Relaxed structures from a DFT study of interstitial H near the interface of pseudomorphic Al0.25Ga0.75N on GaN(0001)

They can include metastable forms and reference structures, such as a clean host or a free molecule. Learned potentials proposed many of the starting structures, and made any amorphous part.

A periodic cell (Al20Ga140HN160, charge +1), relaxed in HSE06:
321
Lattice="12.7344 0 0 0 11.0283 0 0 0 25.7721" pbc="T T T"
N -0.001 1.838 0.713
N 3.183 1.836 0.668
N 6.367 1.838 0.709
N 9.549 1.837 0.667
N 1.589 4.592 0.712
N 4.778 4.592 0.711
N 7.958 4.591 0.708
N 11.144 4.592 0.711
N 6.368 7.35 0.664
N 3.184 7.353 0.713
N 9.551 7.351 0.708
N 12.733 7.35 0.668
N 1.593 10.106 0.713
N 4.773 10.106 0.709
N 7.961 10.106 0.709
N 11.14 10.105 0.713
Ga 1.596 0.92 1.341
Ga 4.771 0.92 1.339
Ga 7.962 0.919 1.338
Ga 11.136 0.919 1.34
Ga 3.184 3.669 1.34
Ga 9.55 3.669 1.34
Ga 1.587 6.435 1.34
Ga 4.781 6.434 1.339
Ga 7.953 6.434 1.337
Ga 11.146 6.434 1.34
Ga -0.001 9.183 1.341
Ga 6.367 9.182 1.337
Ga 0 3.674 1.354
Ga 6.367 3.674 1.351
Ga 3.184 9.189 1.353
Ga 9.549 9.187 1.351
N 1.592 0.919 3.293
N 4.772 0.919 3.292
N 7.959 0.918 3.291
N 11.139 0.919 3.292
N 3.182 3.673 3.292
N 6.366 3.675 3.299
N 9.549 3.673 3.292
N 12.733 3.675 3.301
N 1.588 6.433 3.292
N 4.776 6.433 3.292
N 7.956 6.433 3.29
N 11.143 6.432 3.293
N 3.182 9.189 3.301
N 6.365 9.187 3.29
N 9.549 9.188 3.3
N 12.733 9.187 3.294
Ga 3.182 1.837 3.934
Ga 6.366 1.836 3.93
Ga 9.549 1.837 3.934
Ga 12.733 1.835 3.932
Ga 1.591 4.594 3.931
Ga 4.773 4.594 3.93
Ga 7.958 4.594 3.93
Ga 11.14 4.594 3.932
Ga 3.182 7.35 3.931
Ga 9.549 7.35 3.93
Ga 6.366 7.351 3.933
Ga 12.733 7.351 3.935
Ga 1.59 10.108 3.931
Ga 4.775 10.108 3.93
Ga 7.956 10.108 3.93
Ga 11.141 10.108 3.931
N 3.181 1.837 5.887
N 6.365 1.837 5.885
N 9.548 1.837 5.887
N 12.732 1.837 5.886
N 1.59 4.594 5.886
N 4.773 4.595 5.885
N 7.957 4.595 5.885
N 11.14 4.594 5.886
N 3.181 7.351 5.886
N 6.365 7.352 5.886
N 9.548 7.351 5.885
N 12.732 7.351 5.888
N 1.589 10.109 5.886
N 4.774 10.109 5.885
N 7.956 10.108 5.885
N 11.14 10.109 5.886
Ga 1.589 0.918 6.521
Ga 4.773 0.918 6.52
Ga 7.955 0.918 6.52
Ga 11.14 0.918 6.52
Ga 3.181 3.676 6.521
Ga 6.364 3.675 6.52
Ga 9.548 3.676 6.52
Ga 12.732 3.675 6.521
Ga 1.59 6.432 6.521
Ga 4.773 6.432 6.52
Ga 7.956 6.432 6.52
Ga 11.139 6.432 6.521
Ga 3.181 9.19 6.52
Ga 6.364 9.19 6.52
Ga 9.548 9.19 6.52
Ga 12.732 9.19 6.52
N 1.588 0.919 8.477
N 4.772 0.919 8.476
N 7.954 0.918 8.476
N 11.139 0.919 8.477
N 3.18 3.676 8.477
N 6.363 3.676 8.478
N 9.547 3.676 8.477
N 12.731 3.676 8.48
N 1.589 6.433 8.477
N 4.772 6.433 8.476
N 7.955 6.433 8.476
N 11.138 6.433 8.477
N 3.18 9.19 8.479
N 6.363 9.19 8.476
N 9.547 9.19 8.478
N 12.731 9.191 8.476
Ga 3.18 1.838 9.106
Ga 6.363 1.837 9.109
Ga 9.546 1.837 9.105
Ga 12.731 1.836 9.11
Ga 1.589 4.596 9.11
Ga 4.771 4.596 9.109
Ga 7.955 4.596 9.108
Ga 11.137 4.596 9.109
Ga 3.181 7.351 9.109
Ga 6.363 7.352 9.107
Ga 9.546 7.351 9.108
Ga 12.731 7.353 9.105
Ga 1.587 10.109 9.109
Ga 4.773 10.11 9.11
Ga 7.954 10.11 9.109
Ga 11.14 10.109 9.108
N 3.18 1.838 11.063
N 6.362 1.836 11.069
N 9.545 1.837 11.062
N 12.73 1.836 11.072
N 1.59 4.597 11.072
N 4.769 4.597 11.069
N 7.955 4.597 11.068
N 11.135 4.597 11.071
N 3.181 7.351 11.069
N 6.363 7.353 11.064
N 9.545 7.35 11.068
N 12.73 7.354 11.062
N 1.586 10.111 11.069
N 4.774 10.111 11.069
N 7.952 10.111 11.069
N 11.14 10.11 11.068
Ga 1.591 0.919 11.698
Ga 4.769 0.92 11.702
Ga 7.954 0.92 11.7
Ga 11.133 0.919 11.697
Ga 3.181 3.673 11.698
Ga 6.362 3.676 11.689
Ga 9.543 3.673 11.696
Ga 12.729 3.677 11.688
Ga 1.586 6.438 11.697
Ga 4.774 6.435 11.701
Ga 7.952 6.435 11.7
Ga 11.139 6.438 11.696
Ga 3.18 9.191 11.69
Ga 6.362 9.188 11.701
Ga 9.545 9.191 11.689
Ga 12.73 9.189 11.699
N 6.361 3.676 13.643
N 12.727 3.678 13.649
N 3.179 9.192 13.643
N 9.544 9.191 13.642
N 1.618 0.936 13.665
N 4.739 0.938 13.668
N 7.981 0.936 13.666
N 11.103 0.934 13.663
N 3.181 3.642 13.666
N 9.54 3.64 13.663
N 1.558 6.456 13.663
N 4.801 6.451 13.667
N 7.923 6.451 13.666
N 11.167 6.456 13.663
N 6.362 9.156 13.667
N 12.729 9.158 13.666
Ga 11.126 4.602 14.25
Al 3.179 1.839 14.264
Ga 6.361 1.84 14.276
Al 9.542 1.836 14.259
Ga 12.727 1.83 14.258
Ga 1.593 4.602 14.258
Ga 4.774 4.596 14.274
Ga 7.948 4.595 14.273
Ga 3.182 7.357 14.274
Al 6.362 7.354 14.263
Ga 9.543 7.356 14.273
Al 12.731 7.355 14.258
Ga 1.589 10.107 14.273
Ga 4.77 10.11 14.276
Ga 7.954 10.109 14.276
Ga 11.134 10.106 14.273
N 3.173 1.842 16.168
N 9.543 1.836 16.161
N 6.36 1.873 16.238
N 12.722 1.873 16.226
N 1.555 4.585 16.226
N 4.801 4.58 16.239
N 7.921 4.577 16.238
N 11.146 4.59 16.223
N 3.181 7.39 16.238
N 6.364 7.353 16.163
N 9.546 7.387 16.237
N 12.731 7.354 16.162
N 1.616 10.093 16.239
N 4.741 10.095 16.238
N 7.984 10.092 16.238
N 11.106 10.09 16.237
Al 12.701 3.693 16.706
Ga 1.59 0.918 16.827
Ga 4.762 0.924 16.838
Ga 7.955 0.92 16.835
Ga 11.124 0.918 16.826
Ga 3.183 3.676 16.827
Al 6.361 3.674 16.831
Ga 9.536 3.663 16.821
Ga 1.584 6.446 16.827
Ga 4.781 6.441 16.837
Ga 7.946 6.437 16.834
Ga 11.144 6.447 16.821
Al 3.182 9.194 16.831
Ga 6.362 9.183 16.837
Al 9.543 9.19 16.829
Ga 12.729 9.185 16.835
H 0.986 3.102 18.412
N 0.121 3.606 18.664
N 6.371 3.671 18.727
N 3.185 9.202 18.726
N 9.544 9.175 18.726
N 1.603 0.949 18.803
N 4.733 0.944 18.799
N 7.984 0.934 18.797
N 11.082 0.913 18.794
N 3.167 3.649 18.803
N 9.573 3.627 18.79
N 7.93 6.443 18.796
N 11.194 6.432 18.79
N 1.568 6.485 18.795
N 4.809 6.452 18.798
N 6.364 9.151 18.797
N 12.73 9.155 18.797
Al 3.182 1.838 19.415
Ga 6.362 1.841 19.406
Al 9.535 1.823 19.407
Ga 4.795 4.593 19.404
Ga 7.946 4.588 19.403
Ga 11.079 4.628 19.431
Al 0.005 7.364 19.408
Ga 3.204 7.385 19.407
Al 6.37 7.352 19.402
Ga 9.543 7.355 19.403
Ga 1.602 10.098 19.405
Ga 4.772 10.112 19.405
Ga 7.96 10.1 19.404
Ga 11.119 10.078 19.408
Ga 12.676 1.712 19.48
Ga 1.674 4.705 19.479
N 3.18 1.839 21.299
N 9.55 1.832 21.293
N 11.192 4.564 21.346
N 6.371 7.348 21.29
N 0.004 7.351 21.293
N 6.366 1.873 21.361
N 12.726 1.864 21.387
N 1.565 4.586 21.386
N 4.81 4.574 21.359
N 7.935 4.57 21.357
N 3.187 7.391 21.363
N 9.558 7.379 21.357
N 1.624 10.09 21.361
N 4.744 10.09 21.361
N 7.992 10.085 21.36
N 11.108 10.085 21.363
Ga 1.609 0.914 21.988
Ga 4.77 0.92 21.974
Ga 7.961 0.916 21.972
Ga 11.116 0.908 21.996
Al 0.009 3.669 21.983
Ga 3.198 3.662 21.987
Al 6.37 3.672 21.971
Ga 9.548 3.654 21.976
Ga 4.787 6.437 21.973
Ga 7.952 6.433 21.971
Ga 11.157 6.442 21.977
Ga 1.589 6.457 21.996
Ga 0 9.183 21.976
Al 3.187 9.192 21.974
Ga 6.367 9.178 21.97
Al 9.548 9.183 21.973
N 1.626 0.936 23.932
N 4.741 0.937 23.925
N 7.993 0.936 23.924
N 11.105 0.933 23.936
N 3.185 3.635 23.931
N 9.555 3.634 23.922
N 0.002 3.673 23.864
N 6.369 3.674 23.86
N 7.926 6.449 23.921
N 11.179 6.447 23.922
N 1.559 6.454 23.936
N 4.81 6.451 23.924
N -0.001 9.148 23.926
N 6.367 9.148 23.923
N 3.183 9.189 23.863
N 9.551 9.185 23.861
Ga -0.001 1.839 24.54
Al 3.186 1.835 24.548
Ga 6.367 1.841 24.533
Al 9.547 1.835 24.547
Ga 1.589 4.591 24.54
Ga 4.784 4.592 24.536
Ga 7.955 4.59 24.533
Ga 11.149 4.589 24.539
Al 0 7.351 24.548
Ga 3.189 7.358 24.539
Al 6.369 7.35 24.54
Ga 9.55 7.353 24.533
Ga 1.597 10.102 24.539
Ga 4.772 10.105 24.534
Ga 7.963 10.103 24.533
Ga 11.136 10.099 24.54

A periodic cell (Al20Ga140HN160, net moment 1 μB), relaxed in HSE06:
321
Lattice="12.7344 0 0 0 11.0283 0 0 0 25.7721" pbc="T T T"
N 3.18 1.838 0.666
N 6.363 1.84 0.711
N 9.546 1.838 0.667
N 12.73 1.84 0.71
N 1.586 4.594 0.711
N 4.773 4.594 0.711
N 7.953 4.594 0.711
N 11.14 4.594 0.711
N 3.18 7.354 0.712
N 6.363 7.353 0.667
N 9.546 7.355 0.711
N 12.73 7.352 0.667
N 1.59 10.108 0.711
N 4.77 10.108 0.711
N 7.957 10.108 0.71
N 11.136 10.108 0.711
Ga 1.592 0.922 1.334
Ga 4.766 0.922 1.334
Ga 7.96 0.922 1.334
Ga 11.134 0.922 1.334
Ga 3.179 3.671 1.334
Ga 6.363 3.676 1.347
Ga 9.547 3.671 1.334
Ga 12.73 3.676 1.347
Ga 1.583 6.436 1.334
Ga 4.776 6.436 1.334
Ga 7.95 6.436 1.334
Ga 11.143 6.436 1.334
Ga 3.179 9.19 1.347
Ga 6.363 9.185 1.334
Ga 9.546 9.19 1.347
Ga 12.73 9.185 1.334
N 1.589 0.92 3.291
N 4.769 0.92 3.291
N 7.957 0.92 3.291
N 11.136 0.92 3.291
N 3.179 3.674 3.291
N 6.363 3.676 3.299
N 9.547 3.674 3.291
N 12.73 3.676 3.299
N 1.586 6.434 3.291
N 4.773 6.434 3.291
N 7.953 6.434 3.291
N 11.14 6.434 3.291
N 3.179 9.19 3.299
N 6.363 9.188 3.291
N 9.546 9.19 3.299
N 12.73 9.188 3.291
Ga 3.179 1.838 3.931
Ga 6.363 1.837 3.928
Ga 9.547 1.838 3.931
Ga 12.73 1.837 3.928
Ga 1.589 4.596 3.928
Ga 4.771 4.596 3.928
Ga 7.956 4.596 3.928
Ga 11.138 4.596 3.928
Ga 3.18 7.351 3.928
Ga 6.363 7.352 3.931
Ga 9.547 7.351 3.928
Ga 12.73 7.352 3.931
Ga 1.587 10.11 3.928
Ga 4.772 10.11 3.928
Ga 7.954 10.11 3.928
Ga 11.139 10.11 3.928
N 3.18 1.838 5.886
N 6.363 1.838 5.884
N 9.547 1.838 5.886
N 12.73 1.838 5.884
N 1.588 4.595 5.884
N 4.771 4.595 5.884
N 7.955 4.595 5.884
N 11.138 4.595 5.884
N 3.18 7.352 5.884
N 6.364 7.352 5.886
N 9.547 7.352 5.884
N 12.73 7.352 5.886
N 1.587 10.109 5.884
N 4.772 10.109 5.884
N 7.955 10.109 5.884
N 11.139 10.109 5.884
Ga 1.587 0.919 6.52
Ga 4.772 0.919 6.52
Ga 7.955 0.919 6.52
Ga 11.139 0.919 6.52
Ga 3.18 3.677 6.52
Ga 6.363 3.676 6.52
Ga 9.547 3.677 6.52
Ga 12.73 3.676 6.52
Ga 1.588 6.433 6.52
Ga 4.771 6.433 6.52
Ga 7.955 6.433 6.521
Ga 11.138 6.433 6.52
Ga 3.18 9.19 6.52
Ga 6.363 9.191 6.521
Ga 9.547 9.19 6.52
Ga 12.73 9.191 6.52
N 1.587 0.919 8.475
N 4.772 0.919 8.476
N 7.955 0.918 8.475
N 11.138 0.919 8.476
N 3.18 3.676 8.475
N 6.364 3.676 8.478
N 9.546 3.676 8.476
N 12.73 3.676 8.478
N 1.588 6.434 8.476
N 4.771 6.433 8.476
N 7.955 6.433 8.476
N 11.138 6.433 8.476
N 3.18 9.19 8.477
N 6.363 9.19 8.476
N 9.546 9.19 8.478
N 12.73 9.19 8.475
Ga 3.18 1.838 9.109
Ga 6.364 1.837 9.112
Ga 9.546 1.838 9.11
Ga 12.73 1.837 9.111
Ga 1.589 4.596 9.112
Ga 4.771 4.596 9.112
Ga 7.956 4.596 9.114
Ga 11.137 4.596 9.112
Ga 3.18 7.351 9.112
Ga 6.364 7.352 9.111
Ga 9.547 7.351 9.114
Ga 12.73 7.352 9.11
Ga 1.587 10.109 9.112
Ga 4.773 10.109 9.112
Ga 7.954 10.11 9.113
Ga 11.139 10.109 9.112
N 3.18 1.838 11.063
N 6.364 1.836 11.069
N 9.546 1.839 11.063
N 12.73 1.835 11.068
N 1.591 4.597 11.068
N 4.77 4.597 11.069
N 7.958 4.596 11.071
N 11.136 4.597 11.069
N 9.547 7.349 11.07
N 3.181 7.35 11.068
N 6.364 7.352 11.065
N 12.729 7.353 11.063
N 1.586 10.11 11.068
N 4.774 10.11 11.068
N 7.953 10.11 11.07
N 11.14 10.109 11.068
Ga 1.59 0.919 11.704
Ga 4.771 0.919 11.704
Ga 7.957 0.92 11.708
Ga 11.134 0.919 11.704
Ga 3.18 3.674 11.704
Ga 6.364 3.676 11.697
Ga 9.547 3.674 11.709
Ga 12.73 3.676 11.693
Ga 1.586 6.437 11.704
Ga 4.774 6.434 11.708
Ga 7.953 6.434 11.709
Ga 11.141 6.434 11.709
Ga 3.18 9.191 11.696
Ga 6.363 9.187 11.708
Ga 9.546 9.189 11.697
Ga 12.73 9.188 11.707
N 6.363 3.676 13.645
N 12.731 3.676 13.64
N 3.18 9.192 13.645
N 9.546 9.188 13.645
N 1.618 0.936 13.664
N 4.745 0.934 13.663
N 7.984 0.935 13.668
N 11.103 0.933 13.662
N 3.18 3.642 13.664
N 9.548 3.641 13.67
N 7.925 6.449 13.67
N 11.169 6.449 13.67
N 1.558 6.457 13.662
N 4.801 6.45 13.669
N 6.363 9.154 13.669
N 12.73 9.157 13.668
Al 3.183 1.836 14.262
Ga 6.363 1.839 14.285
Al 9.546 1.837 14.271
Ga 12.726 1.837 14.273
Ga 1.587 4.6 14.273
Ga 4.772 4.594 14.286
Ga 7.954 4.593 14.286
Ga 11.143 4.592 14.288
Ga 3.18 7.356 14.285
Al 6.364 7.351 14.272
Ga 9.547 7.352 14.286
Al 12.73 7.354 14.271
Ga 1.589 10.11 14.285
Ga 4.771 10.108 14.285
Ga 7.956 10.107 14.286
Ga 11.136 10.108 14.284
N 3.196 1.829 16.151
N 9.543 1.838 16.167
N 6.365 1.873 16.242
N 12.709 1.859 16.222
N 1.559 4.603 16.222
N 4.802 4.577 16.243
N 7.926 4.576 16.243
N 11.177 4.573 16.246
N 3.183 7.392 16.242
N 6.364 7.351 16.168
N 9.547 7.384 16.244
N 12.729 7.357 16.167
N 1.618 10.094 16.243
N 4.744 10.09 16.242
N 7.985 10.091 16.243
N 11.105 10.088 16.242
Ga 1.594 0.929 16.84
Ga 4.769 0.921 16.843
Ga 7.961 0.922 16.846
Ga 11.123 0.918 16.843
Al 0.012 3.667 16.842
Ga 3.175 3.666 16.84
Al 6.364 3.676 16.842
Ga 9.551 3.667 16.846
Ga 1.581 6.448 16.843
Ga 4.778 6.437 16.846
Ga 7.948 6.436 16.846
Ga 11.148 6.434 16.846
Al 3.181 9.193 16.842
Ga 6.364 9.18 16.846
Al 9.545 9.187 16.842
Ga 12.729 9.185 16.846
H 1.559 2.774 17.73
N 6.366 3.676 18.735
N 3.181 9.187 18.736
N 9.545 9.191 18.735
N 1.618 0.919 18.821
N 4.739 0.938 18.803
N 7.986 0.938 18.804
N 11.104 0.937 18.803
N 3.195 3.649 18.821
N 9.543 3.638 18.805
N 12.715 3.685 18.754
N 1.555 6.454 18.803
N 4.807 6.455 18.804
N 7.922 6.452 18.805
N 11.168 6.454 18.805
N 12.727 9.15 18.805
N 6.363 9.155 18.804
Al 3.183 1.836 19.413
Ga 6.363 1.846 19.408
Al 9.545 1.838 19.407
Ga 12.723 1.841 19.418
Ga 1.582 4.599 19.418
Ga 4.792 4.6 19.416
Ga 7.948 4.592 19.409
Ga 11.129 4.6 19.417
Ga 3.182 7.359 19.409
Al 6.365 7.355 19.407
Ga 9.545 7.363 19.408
Al 12.728 7.351 19.408
Ga 1.594 10.089 19.416
Ga 4.764 10.106 19.408
Ga 7.961 10.107 19.408
Ga 11.13 10.104 19.408
N 3.18 1.838 21.301
N 9.546 1.838 21.298
N 6.364 7.353 21.298
N 12.73 7.351 21.298
N 6.363 1.876 21.367
N 12.729 1.875 21.372
N 1.555 4.578 21.372
N 4.807 4.579 21.373
N 7.923 4.577 21.367
N 11.167 4.579 21.373
N 3.18 7.389 21.368
N 9.546 7.391 21.367
N 1.619 10.086 21.373
N 4.739 10.091 21.367
N 7.987 10.091 21.367
N 11.106 10.091 21.367
Ga 1.595 0.921 21.971
Ga 4.764 0.923 21.972
Ga 7.962 0.924 21.97
Ga 11.129 0.922 21.973
Ga 3.181 3.668 21.971
Al 6.364 3.676 21.974
Ga 9.544 3.667 21.974
Al 12.728 3.677 21.973
Ga 1.58 6.439 21.973
Ga 4.78 6.44 21.973
Ga 7.947 6.438 21.971
Ga 11.145 6.44 21.973
Al 3.181 9.189 21.974
Ga 6.363 9.182 21.97
Al 9.546 9.191 21.972
Ga 12.728 9.18 21.973
N 1.622 0.939 23.928
N 4.737 0.939 23.928
N 7.989 0.939 23.927
N 11.103 0.939 23.929
N 3.18 3.637 23.928
N 9.546 3.636 23.929
N 6.364 3.676 23.867
N 12.73 3.676 23.866
N 1.553 6.454 23.929
N 4.806 6.454 23.929
N 7.92 6.453 23.928
N 11.172 6.454 23.929
N 3.18 9.19 23.867
N 6.363 9.151 23.927
N 9.546 9.191 23.865
N 12.729 9.15 23.929
Al 3.179 1.838 24.539
Ga 6.363 1.843 24.53
Al 9.546 1.838 24.54
Ga 12.73 1.843 24.53
Ga 1.583 4.593 24.53
Ga 4.776 4.593 24.53
Ga 7.95 4.593 24.531
Ga 11.142 4.593 24.53
Ga 3.18 7.357 24.531
Al 6.364 7.353 24.539
Ga 9.546 7.358 24.53
Al 12.73 7.352 24.541
Ga 1.592 10.107 24.53
Ga 4.767 10.107 24.53
Ga 7.959 10.107 24.529
Ga 11.133 10.107 24.531

A periodic cell (Al20Ga140HN160, charge -1), relaxed in HSE06:
321
Lattice="12.7344 0 0 0 11.0283 0 0 0 25.7721" pbc="T T T"
N 3.18 1.838 0.667
N 6.363 1.84 0.713
N 9.546 1.838 0.669
N 12.73 1.84 0.711
N 1.586 4.594 0.711
N 4.774 4.594 0.712
N 7.953 4.595 0.714
N 11.14 4.594 0.712
N 3.179 7.354 0.714
N 6.364 7.353 0.669
N 9.546 7.355 0.713
N 12.73 7.352 0.67
N 1.589 10.108 0.712
N 4.77 10.108 0.713
N 7.957 10.108 0.712
N 11.136 10.108 0.713
Ga 1.592 0.922 1.33
Ga 4.766 0.922 1.332
Ga 7.959 0.922 1.333
Ga 11.134 0.922 1.332
Ga 3.179 3.671 1.331
Ga 6.363 3.676 1.346
Ga 9.546 3.671 1.333
Ga 12.73 3.676 1.344
Ga 1.583 6.435 1.332
Ga 4.776 6.436 1.332
Ga 7.95 6.437 1.334
Ga 11.142 6.436 1.332
Ga 3.179 9.19 1.345
Ga 6.363 9.185 1.333
Ga 9.546 9.191 1.346
Ga 12.73 9.185 1.332
N 1.589 0.92 3.289
N 4.769 0.92 3.29
N 7.956 0.92 3.291
N 11.136 0.92 3.29
N 3.179 3.674 3.29
N 6.363 3.676 3.299
N 9.546 3.674 3.291
N 12.73 3.676 3.298
N 1.586 6.434 3.29
N 4.773 6.434 3.291
N 7.953 6.434 3.292
N 11.139 6.434 3.291
N 3.179 9.19 3.298
N 6.363 9.188 3.291
N 9.546 9.19 3.299
N 12.73 9.188 3.29
Ga 3.179 1.838 3.929
Ga 6.363 1.837 3.927
Ga 9.546 1.838 3.93
Ga 12.73 1.837 3.926
Ga 1.588 4.596 3.926
Ga 4.77 4.596 3.927
Ga 7.956 4.596 3.928
Ga 11.137 4.596 3.927
Ga 3.179 7.351 3.926
Ga 6.363 7.352 3.931
Ga 9.546 7.351 3.928
Ga 12.73 7.352 3.93
Ga 1.587 10.11 3.925
Ga 4.772 10.11 3.927
Ga 7.954 10.11 3.928
Ga 11.139 10.11 3.927
N 3.18 1.838 5.883
N 6.363 1.838 5.883
N 9.546 1.838 5.884
N 12.73 1.838 5.881
N 1.588 4.596 5.882
N 4.772 4.596 5.882
N 7.955 4.596 5.883
N 11.138 4.596 5.882
N 3.18 7.352 5.881
N 6.364 7.352 5.885
N 9.546 7.352 5.883
N 12.73 7.352 5.883
N 1.587 10.109 5.88
N 4.772 10.109 5.882
N 7.954 10.109 5.883
N 11.138 10.109 5.882
Ga 1.587 0.919 6.519
Ga 4.772 0.919 6.521
Ga 7.954 0.918 6.521
Ga 11.138 0.919 6.521
Ga 3.18 3.677 6.52
Ga 6.364 3.677 6.521
Ga 9.546 3.677 6.521
Ga 12.73 3.676 6.52
Ga 1.588 6.434 6.521
Ga 4.771 6.433 6.521
Ga 7.955 6.433 6.524
Ga 11.138 6.433 6.521
Ga 3.179 9.19 6.519
Ga 6.363 9.19 6.523
Ga 9.546 9.189 6.522
Ga 12.73 9.191 6.519
N 1.587 0.919 8.47
N 4.773 0.918 8.472
N 7.954 0.917 8.473
N 11.136 0.918 8.472
N 3.18 3.678 8.471
N 6.364 3.677 8.475
N 9.546 3.677 8.473
N 12.729 3.677 8.473
N 1.588 6.436 8.473
N 4.772 6.434 8.473
N 7.955 6.432 8.477
N 11.137 6.433 8.473
N 3.18 9.191 8.472
N 6.364 9.189 8.475
N 9.545 9.188 8.477
N 12.73 9.191 8.47
Ga 3.18 1.838 9.109
Ga 6.364 1.838 9.114
Ga 9.545 1.839 9.112
Ga 12.73 1.837 9.111
Ga 1.589 4.597 9.112
Ga 4.771 4.597 9.115
Ga 7.956 4.595 9.121
Ga 11.136 4.596 9.115
Ga 9.547 7.349 9.12
Ga 3.181 7.353 9.115
Ga 6.363 7.351 9.117
Ga 12.728 7.354 9.112
Ga 1.587 10.109 9.113
Ga 4.772 10.108 9.114
Ga 7.954 10.109 9.118
Ga 11.139 10.108 9.114
N 3.182 1.838 11.054
N 6.366 1.838 11.065
N 9.542 1.841 11.059
N 12.727 1.834 11.059
N 1.591 4.601 11.06
N 4.772 4.598 11.065
N 7.958 4.595 11.074
N 11.134 4.598 11.065
N 6.364 7.35 11.067
N 9.547 7.346 11.073
N 3.185 7.354 11.065
N 12.726 7.356 11.059
N 1.585 10.109 11.062
N 4.775 10.107 11.064
N 7.953 10.109 11.07
N 11.139 10.106 11.063
Ga 1.589 0.919 11.704
Ga 4.774 0.918 11.701
Ga 7.956 0.92 11.713
Ga 11.13 0.917 11.701
Ga 3.181 3.675 11.705
Ga 6.361 3.677 11.708
Ga 9.55 3.675 11.721
Ga 12.73 3.677 11.693
Ga 1.586 6.444 11.702
Ga 4.772 6.432 11.72
Ga 7.953 6.432 11.719
Ga 11.143 6.431 11.721
Ga 3.178 9.194 11.705
Ga 6.362 9.185 11.716
Ga 9.547 9.187 11.704
Ga 12.732 9.191 11.716
N 1.618 0.94 13.649
N 4.755 0.929 13.646
N 11.089 0.927 13.644
N 0 3.676 13.626
N 1.558 6.475 13.646
N 3.177 9.2 13.647
N 9.544 9.182 13.648
N 7.983 0.932 13.668
N 3.179 3.643 13.65
N 9.553 3.642 13.677
N 6.36 3.677 13.652
N 4.798 6.447 13.675
N 7.925 6.446 13.675
N 11.174 6.445 13.677
N 6.363 9.149 13.672
N 12.731 9.166 13.67
Al 3.191 1.833 14.252
Ga 6.362 1.839 14.292
Al 9.544 1.836 14.276
Ga 12.715 1.832 14.263
Ga 1.587 4.615 14.264
Ga 4.759 4.586 14.316
Ga 7.955 4.588 14.3
Ga 11.163 4.582 14.321
Al 6.361 7.345 14.283
Ga 9.551 7.345 14.298
Ga 3.178 7.364 14.293
Al 12.732 7.362 14.279
Ga 1.59 10.128 14.314
Ga 4.771 10.11 14.292
Ga 7.956 10.104 14.293
Ga 11.133 10.108 14.291
N 3.242 1.804 16.111
N 9.529 1.835 16.168
N 12.651 1.823 16.175
N 6.373 1.871 16.246
N 1.564 4.676 16.176
N 6.364 7.341 16.175
N 3.189 7.414 16.246
N 12.724 7.379 16.171
N 4.753 10.086 16.246
N 7.985 10.083 16.248
N 11.092 10.078 16.244
N 11.218 4.55 16.271
N 4.778 4.563 16.263
N 7.93 4.569 16.253
N 9.551 7.37 16.252
N 1.619 10.129 16.263
Ga 4.773 0.92 16.839
Ga 11.109 0.911 16.835
Al 6.35 3.676 16.848
Ga 4.766 6.422 16.849
Ga 1.582 6.47 16.835
Ga 0.003 9.207 16.85
Al 3.173 9.215 16.848
Al 9.546 9.175 16.846
Ga 7.959 0.921 16.85
Ga 1.588 1.043 16.88
Al 0.134 3.599 16.892
Ga 3.076 3.617 16.88
Ga 9.575 3.666 16.851
Ga 7.949 6.427 16.852
Ga 11.166 6.414 16.851
Ga 6.362 9.171 16.85
H 1.567 2.771 17.51
N 6.369 3.677 18.744
N 3.182 9.184 18.745
N 9.543 9.192 18.742
N 4.736 0.94 18.808
N 7.986 0.938 18.812
N 11.105 0.938 18.805
N 9.539 3.638 18.814
N 12.688 3.701 18.803
N 1.555 6.452 18.806
N 4.81 6.459 18.812
N 7.922 6.453 18.813
N 11.164 6.457 18.814
N 12.724 9.146 18.814
N 6.364 9.156 18.811
N 1.619 0.893 18.864
N 3.218 3.663 18.864
Al 3.17 1.844 19.414
Ga 6.359 1.848 19.408
Al 9.549 1.839 19.407
Ga 0.004 1.85 19.413
Ga 1.582 4.582 19.413
Ga 4.793 4.602 19.422
Ga 7.948 4.589 19.409
Ga 11.126 4.602 19.426
Al 12.728 7.347 19.407
Ga 3.18 7.354 19.406
Al 6.364 7.356 19.409
Ga 9.546 7.363 19.409
Ga 1.592 10.086 19.423
Ga 4.76 10.109 19.408
Ga 7.961 10.108 19.408
Ga 11.134 10.108 19.407
N 3.181 1.837 21.313
N 9.546 1.839 21.304
N 12.728 7.35 21.304
N 6.365 7.355 21.304
N 6.363 1.877 21.374
N 12.727 1.873 21.383
N 1.555 4.579 21.383
N 4.814 4.583 21.39
N 7.922 4.577 21.375
N 11.159 4.583 21.393
N 3.181 7.387 21.374
N 9.544 7.393 21.374
N 1.619 10.078 21.39
N 4.739 10.091 21.374
N 7.987 10.092 21.372
N 11.105 10.09 21.373
Ga 1.594 0.918 21.966
Ga 4.763 0.924 21.971
Ga 7.962 0.925 21.968
Ga 11.131 0.923 21.97
Ga 3.183 3.671 21.966
Al 6.365 3.677 21.977
Ga 9.543 3.668 21.976
Al 12.726 3.678 21.969
Ga 1.58 6.437 21.971
Ga 4.781 6.44 21.974
Ga 7.947 6.438 21.97
Ga 11.143 6.44 21.975
Al 3.18 9.186 21.976
Ga 6.363 9.184 21.969
Al 9.546 9.192 21.971
Ga 12.727 9.178 21.973
N 1.622 0.938 23.932
N 4.738 0.938 23.933
N 7.989 0.939 23.931
N 11.102 0.938 23.933
N 3.18 3.637 23.933
N 9.544 3.635 23.937
N 6.365 3.675 23.874
N 12.729 3.677 23.87
N 1.553 6.455 23.934
N 4.806 6.455 23.936
N 7.92 6.453 23.932
N 11.171 6.456 23.937
N 12.727 9.15 23.935
N 3.182 9.189 23.873
N 6.364 9.151 23.931
N 9.545 9.191 23.869
Al 3.179 1.838 24.535
Ga 6.363 1.842 24.529
Al 9.546 1.837 24.54
Ga 12.73 1.843 24.525
Ga 1.583 4.593 24.525
Ga 4.775 4.593 24.527
Ga 7.95 4.593 24.531
Ga 11.142 4.593 24.527
Ga 3.179 7.357 24.53
Al 6.364 7.353 24.539
Ga 9.546 7.358 24.529
Al 12.73 7.352 24.541
Ga 1.592 10.107 24.526
Ga 4.768 10.107 24.529
Ga 7.959 10.107 24.527
Ga 11.133 10.107 24.529
